Relaxed structures: F-43m InP(100) on Pnnm RuP2(101)

2 cells of InP(100) on 1 of RuP2(101), with [001] along [10-1]; the film is strained by +0.1% and −0.4% in the plane and +0.1% along its normal. The learned potential PET-MAD placed the film on the substrate, for up to three pairs of terminations. DFT then relaxed up to 6 Å on each side of the interface, with the rest of the substrate held and the rest of the film rigid, and the same atoms of each slab alone.

The interface (16 In, 52 P and 18 Ru atoms), relaxed in r2SCAN+rVV10:
86
Lattice="5.8654 0 0 0 5.8914 0 0 0 60.48" pbc="T T F"
P 4.821 3.719 7.442
P 1.887 5.123 7.437
Ru 2.664 3.01 7.847
Ru 5.599 5.83 7.845
P 3.401 0.756 7.952
P 0.467 2.193 7.954
P 3.39 3.682 9.846
P 0.46 5.158 9.846
Ru 4.109 0.007 10.271
Ru 1.174 2.941 10.272
P 1.914 0.751 10.645
P 4.843 2.196 10.646
P 1.951 3.69 12.343
P 4.884 5.147 12.343
Ru 2.672 0 12.751
Ru 5.605 2.946 12.751
P 0.46 0.744 13.158
P 3.392 2.201 13.158
P 0.528 3.69 14.857
P 3.461 5.147 14.857
Ru 1.249 0 15.265
Ru 4.182 2.946 15.265
P 4.902 0.744 15.672
P 1.97 2.201 15.672
P 4.971 3.69 17.371
P 2.038 5.147 17.371
Ru 5.692 0 17.779
Ru 2.759 2.946 17.779
P 3.479 0.744 18.187
P 0.547 2.201 18.187
P 3.548 3.69 19.885
P 0.615 5.147 19.885
Ru 4.269 0 20.293
Ru 1.336 2.946 20.293
P 2.057 0.744 20.701
P 4.989 2.201 20.701
P 2.125 3.69 22.4
P 5.058 5.147 22.4
Ru 2.846 0 22.807
Ru 5.779 2.946 22.807
P 0.634 0.744 23.215
P 3.566 2.201 23.215
P 0.693 3.69 24.924
P 3.621 5.133 24.899
Ru 4.345 2.944 25.308
Ru 1.428 5.88 25.33
P 5.068 0.731 25.698
P 2.143 2.199 25.745
P 5.042 3.689 27.458
P 2.119 5.13 27.529
Ru 2.867 2.893 27.827
Ru 5.784 5.869 27.762
P 3.636 0.715 28.178
P 0.57 2.138 28.204
P 1.515 3.167 29.787
In 0.051 5.149 30.381
In 3.325 1.662 30.675
P 4.719 3.363 31.964
P 1.696 0.295 32.09
In 0.262 1.856 33.494
In 3.19 4.697 33.507
P 4.648 0.341 34.982
P 1.715 3.286 34.982
In 3.182 1.813 36.456
In 0.249 4.759 36.456
P 1.715 0.341 37.929
P 4.648 3.286 37.929
In 0.249 1.813 39.403
In 3.182 4.759 39.403
P 4.648 0.341 40.877
P 1.715 3.286 40.877
In 3.182 1.813 42.351
In 0.249 4.759 42.351
P 1.715 0.341 43.824
P 4.648 3.286 43.824
In 0.249 1.813 45.298
In 3.182 4.759 45.298
P 4.648 0.341 46.772
P 1.715 3.286 46.772
In 3.168 1.833 48.246
In 0.265 4.742 48.241
P 1.717 0.337 49.736
P 4.65 3.292 49.744
In 5.786 1.479 51.141
In 3.524 5.101 51.154
P 4.628 0.385 52.976

The strained slab of F-43m InP(100) alone (16 In and 16 P atoms), relaxed in r2SCAN+rVV10:
32
Lattice="5.8654 0 0 0 5.8914 0 0 0 38.4" pbc="T T F"
P 1.527 2.911 7.106
In 2.842 1.962 8.907
In 0.586 4.228 8.909
P 1.718 0.13 10.332
P 4.627 3.098 10.336
In 0.206 1.58 11.816
In 3.16 4.549 11.839
P 4.619 0.117 13.301
P 1.686 3.063 13.301
In 3.152 1.59 14.775
In 0.22 4.536 14.775
P 1.686 0.117 16.249
P 4.619 3.063 16.249
In 0.22 1.59 17.723
In 3.152 4.536 17.723
P 4.619 0.117 19.197
P 1.686 3.063 19.197
In 3.152 1.59 20.67
In 0.22 4.536 20.67
P 1.686 0.117 22.144
P 4.619 3.063 22.144
In 0.22 1.59 23.618
In 3.152 4.536 23.618
P 4.619 0.117 25.092
P 1.686 3.063 25.092
In 3.139 1.609 26.566
In 0.235 4.518 26.561
P 1.688 0.113 28.056
P 4.62 3.069 28.064
In 5.757 1.255 29.46
In 3.495 4.878 29.474
P 4.598 0.161 31.295

The interface (16 In, 52 P and 18 Ru atoms), relaxed in r2SCAN+rVV10:
86
Lattice="5.8654 0 0 0 5.8914 0 0 0 57.6" pbc="T T F"
P 4.821 3.719 6.943
P 1.887 5.123 6.938
Ru 2.664 3.01 7.348
Ru 5.599 5.83 7.346
P 3.401 0.756 7.453
P 0.467 2.193 7.455
P 3.39 3.682 9.347
P 0.46 5.158 9.347
Ru 4.109 0.007 9.772
Ru 1.174 2.941 9.773
P 1.914 0.751 10.146
P 4.843 2.196 10.147
P 1.951 3.69 11.844
P 4.884 5.147 11.844
Ru 2.672 0 12.252
Ru 5.605 2.946 12.252
P 0.46 0.744 12.659
P 3.392 2.201 12.659
P 0.528 3.69 14.358
P 3.461 5.147 14.358
Ru 1.249 0 14.766
Ru 4.182 2.946 14.766
P 4.902 0.744 15.174
P 1.97 2.201 15.174
P 4.971 3.69 16.872
P 2.038 5.147 16.872
Ru 5.692 0 17.28
Ru 2.759 2.946 17.28
P 3.479 0.744 17.688
P 0.547 2.201 17.688
P 3.548 3.69 19.387
P 0.615 5.147 19.387
Ru 4.269 0 19.794
Ru 1.336 2.946 19.794
P 2.057 0.744 20.202
P 4.989 2.201 20.202
P 2.125 3.69 21.901
P 5.058 5.147 21.901
Ru 2.846 0 22.309
Ru 5.779 2.946 22.309
P 0.634 0.744 22.716
P 3.566 2.201 22.716
P 0.698 3.696 24.401
P 3.618 5.136 24.419
Ru 4.359 2.947 24.841
Ru 1.414 5.881 24.798
P 5.063 0.728 25.244
P 2.144 2.203 25.212
P 2.172 5.14 26.943
P 5.09 3.697 27
Ru 0.02 0.025 27.269
Ru 2.898 2.949 27.322
P 0.734 2.17 27.642
P 3.578 0.746 27.666
In 4.539 5.205 29.495
P 0.652 0.954 29.625
P 3.002 3.309 29.712
In 4.602 1.987 31.173
In 1.668 4.927 31.178
P 3.146 0.493 32.692
P 0.183 3.462 32.684
In 1.667 1.977 34.169
In 4.6 4.923 34.169
P 0.201 0.505 35.643
P 3.134 3.45 35.643
In 4.6 1.977 37.117
In 1.667 4.923 37.117
P 3.134 0.505 38.59
P 0.201 3.45 38.59
In 1.667 1.977 40.064
In 4.6 4.923 40.064
P 0.201 0.505 41.538
P 3.134 3.45 41.538
In 4.6 1.977 43.012
In 1.667 4.923 43.012
P 3.134 0.505 44.485
P 0.201 3.45 44.485
In 1.667 1.977 45.959
In 4.6 4.923 45.959
P 0.207 0.508 47.423
P 3.127 3.448 47.421
In 4.6 1.98 48.909
In 1.669 4.923 48.914
P 3.352 0.294 50.466
P 5.851 3.668 50.467
In 1.662 1.974 50.679

The strained slab of F-43m InP(100) alone (16 In and 16 P atoms), relaxed in r2SCAN+rVV10:
32
Lattice="5.8654 0 0 0 5.8914 0 0 0 34.56" pbc="T T F"
In 4.606 4.904 6.605
P 0.418 0.693 6.862
P 2.928 3.223 6.862
In 4.605 1.957 8.424
In 1.673 4.903 8.429
P 3.143 0.481 9.916
P 0.203 3.431 9.916
In 1.673 1.955 11.387
In 4.605 4.901 11.387
P 0.206 0.482 12.861
P 3.139 3.428 12.861
In 4.605 1.955 14.334
In 1.673 4.901 14.334
P 3.139 0.482 15.808
P 0.206 3.428 15.808
In 1.673 1.955 17.282
In 4.605 4.901 17.282
P 0.206 0.482 18.756
P 3.139 3.428 18.756
In 4.605 1.955 20.23
In 1.673 4.901 20.23
P 3.139 0.482 21.703
P 0.206 3.428 21.703
In 1.673 1.955 23.177
In 4.605 4.901 23.177
P 0.211 0.485 24.641
P 3.132 3.425 24.638
In 4.605 1.958 26.127
In 1.674 4.9 26.132
P 3.357 0.271 27.684
P 5.856 3.645 27.685
In 1.667 1.952 27.897
